Relaxed structures: Fm-3m ZrC(100) on P-3m1 BaMg2Sb2(10-11)

8 cells of ZrC(100) on 2 of BaMg2Sb2(10-11), with [001] along [1-210]; the film is strained by +1.5% and −2.9% in the plane and +0.5% along its normal. The learned potential PET-MAD placed the film on the substrate, for up to three pairs of terminations. DFT then relaxed up to 6 Å on each side of the interface, with the rest of the substrate held and the rest of the film rigid, and the same atoms of each slab alone.

The interface (12 Ba, 40 C, 24 Mg, 24 Sb and 40 Zr atoms), relaxed in r2SCAN+rVV10:
140
Lattice="4.7759 0 0 0 18.277 0 0 0 44.8" pbc="T T F"
Mg 2.39 4.942 6.534
Mg 0.002 14.08 6.534
Sb 0.003 6.345 6.892
Sb 2.391 15.484 6.892
Ba 2.39 8.935 7.117
Ba 0.003 18.073 7.117
Sb 2.39 2.319 7.369
Sb 0.002 11.457 7.369
Mg 0.003 3.673 8.27
Mg 2.391 12.811 8.27
Mg 0.003 6.783 9.759
Mg 2.391 15.921 9.759
Sb 2.388 8.212 10.569
Sb 0 17.351 10.569
Ba 2.388 1.651 10.837
Ba 0 10.789 10.837
Sb 0 4.226 11.076
Sb 2.388 13.364 11.076
Mg 2.388 5.632 11.908
Mg 0 14.771 11.908
Mg 2.388 8.68 13.454
Mg 0 17.818 13.454
Sb 2.388 0.948 14.286
Sb 0 10.086 14.286
Ba 0 3.523 14.525
Ba 2.388 12.661 14.525
Sb 2.388 6.098 14.764
Sb 0 15.236 14.764
Mg 0 7.504 15.596
Mg 2.388 16.642 15.596
Mg 2.388 1.413 17.142
Mg 0 10.552 17.142
Sb 0 2.82 17.974
Sb 2.388 11.958 17.974
Ba 2.388 5.395 18.213
Ba 0 14.533 18.213
Sb 0 7.97 18.452
Sb 2.388 17.108 18.452
Mg 0 0.237 19.285
Mg 2.388 9.376 19.285
Mg 0 3.285 20.83
Mg 2.388 12.424 20.83
Sb 2.388 4.692 21.662
Sb 0 13.83 21.662
Ba 0 7.373 21.771
Sb 2.388 9.824 22.111
Ba 2.388 16.281 22.09
Sb 0 0.7 22.265
Mg 2.387 2.089 22.698
Mg 0 11.227 22.865
Mg 2.387 5.412 24.443
Mg 4.775 14.258 24.589
Sb 4.775 6.821 25.047
Sb 2.387 15.549 25.548
Sb 4.775 11.599 25.605
Ba 2.387 9.112 25.751
Ba 4.774 18.273 25.883
Mg 2.387 12.706 26.525
Sb 2.387 2.887 26.674
Mg 4.775 4.795 26.739
C 4.775 0.612 28.811
C 2.387 7.536 28.839
C 2.387 12.11 28.759
C 2.386 2.927 28.94
C 4.775 5.196 28.852
Zr 4.774 7.531 28.929
C 4.775 9.776 28.914
Zr 4.774 12.086 28.861
C 4.775 14.377 28.945
Zr 2.386 0.598 28.999
Zr 4.774 2.882 28.984
Zr 2.386 5.255 28.978
Zr 2.386 9.804 29.049
Zr 2.386 14.423 28.969
C 2.387 16.67 28.978
Zr 4.774 16.622 29.053
C 2.386 0.656 31.231
C 4.774 2.927 31.212
C 2.386 5.227 31.191
C 4.774 7.5 31.208
C 2.386 9.801 31.225
C 4.774 12.077 31.21
C 2.386 14.353 31.235
Zr 4.774 0.641 31.301
Zr 2.386 2.929 31.261
Zr 4.774 5.234 31.262
Zr 2.386 7.511 31.273
Zr 4.774 9.806 31.26
Zr 2.386 12.096 31.263
Zr 4.774 14.336 31.265
Zr 2.386 16.637 31.301
C 4.774 16.649 31.254
Zr 2.386 0.651 33.61
C 4.774 0.651 33.61
C 2.386 2.936 33.61
Zr 4.774 2.936 33.61
Zr 2.386 5.221 33.61
C 4.774 5.221 33.61
C 2.386 7.505 33.61
Zr 4.774 7.505 33.61
Zr 2.386 9.79 33.61
C 4.774 9.79 33.61
C 2.386 12.075 33.61
Zr 4.774 12.075 33.61
Zr 2.386 14.359 33.61
C 4.774 14.359 33.61
C 2.386 16.644 33.61
Zr 4.774 16.644 33.61
Zr 4.773 0.652 35.937
Zr 2.385 2.937 35.937
Zr 4.773 5.221 35.937
Zr 2.385 7.506 35.937
Zr 4.773 9.791 35.937
Zr 2.385 12.075 35.937
Zr 4.773 14.36 35.937
Zr 2.385 16.645 35.937
C 2.383 0.652 35.976
C 4.771 2.936 35.976
C 2.383 5.221 35.976
C 4.771 7.506 35.976
C 2.383 9.79 35.976
C 4.771 12.075 35.976
C 2.383 14.359 35.976
C 4.771 16.644 35.976
Zr 2.382 0.651 38.239
Zr 4.77 2.936 38.239
Zr 2.382 5.22 38.239
Zr 4.77 7.505 38.239
Zr 2.382 9.79 38.239
Zr 4.77 12.074 38.239
Zr 2.382 14.359 38.239
Zr 4.77 16.643 38.239
C 4.775 0.651 38.316
C 2.387 2.936 38.316
C 4.775 5.22 38.316
C 2.387 7.505 38.316
C 4.775 9.79 38.316
C 2.387 12.074 38.316
C 4.775 14.359 38.316
C 2.387 16.643 38.316

The strained slab of Fm-3m ZrC(100) alone (40 C and 40 Zr atoms), relaxed in r2SCAN+rVV10:
80
Lattice="4.7759 0 0 0 18.277 0 0 0 23.04" pbc="T T F"
C 0.001 0.651 6.824
C 2.389 2.936 6.824
C 0.002 5.221 6.824
C 2.389 7.505 6.824
C 0.002 9.79 6.824
C 2.389 12.074 6.824
C 0.001 14.359 6.824
C 2.389 16.644 6.824
Zr 2.388 0.651 6.882
Zr 0 2.936 6.882
Zr 2.388 5.221 6.882
Zr 0 7.505 6.882
Zr 2.388 9.79 6.883
Zr 0 12.075 6.882
Zr 2.388 14.359 6.882
Zr 0 16.644 6.882
C 2.389 0.651 9.141
C 0.001 2.936 9.141
C 2.389 5.221 9.141
C 0.001 7.505 9.141
C 2.389 9.79 9.141
C 0.001 12.075 9.141
C 2.389 14.359 9.141
C 0.001 16.644 9.141
Zr 0.001 0.651 9.178
Zr 2.389 2.936 9.178
Zr 0.001 5.221 9.178
Zr 2.389 7.505 9.178
Zr 0.001 9.79 9.178
Zr 2.389 12.075 9.178
Zr 0.001 14.359 9.178
Zr 2.389 16.644 9.178
C 0.001 0.652 11.521
Zr 2.389 0.652 11.521
Zr 0.001 2.936 11.521
C 2.389 2.936 11.521
C 0.001 5.221 11.521
Zr 2.389 5.221 11.521
Zr 0.001 7.505 11.521
C 2.389 7.505 11.521
C 0.001 9.79 11.521
Zr 2.389 9.79 11.521
Zr 0.001 12.075 11.521
C 2.389 12.075 11.521
C 0.001 14.359 11.521
Zr 2.389 14.359 11.521
Zr 0.001 16.644 11.521
C 2.389 16.644 11.521
Zr 4.775 0.652 13.848
Zr 2.387 2.937 13.848
Zr 4.775 5.222 13.848
Zr 2.387 7.506 13.848
Zr 4.775 9.791 13.848
Zr 2.387 12.076 13.848
Zr 4.775 14.36 13.848
Zr 2.387 16.645 13.848
C 2.386 0.652 13.887
C 4.774 2.937 13.887
C 2.386 5.221 13.887
C 4.774 7.506 13.887
C 2.386 9.79 13.887
C 4.774 12.075 13.887
C 2.386 14.36 13.887
C 4.774 16.644 13.887
Zr 2.385 0.651 16.15
Zr 4.772 2.936 16.15
Zr 2.385 5.221 16.15
Zr 4.772 7.505 16.15
Zr 2.385 9.79 16.15
Zr 4.772 12.075 16.15
Zr 2.385 14.359 16.15
Zr 4.772 16.644 16.15
C 0.001 0.651 16.227
C 2.389 2.936 16.227
C 0.001 5.22 16.227
C 2.389 7.505 16.227
C 0.001 9.79 16.227
C 2.389 12.074 16.227
C 0.001 14.359 16.227
C 2.389 16.643 16.227
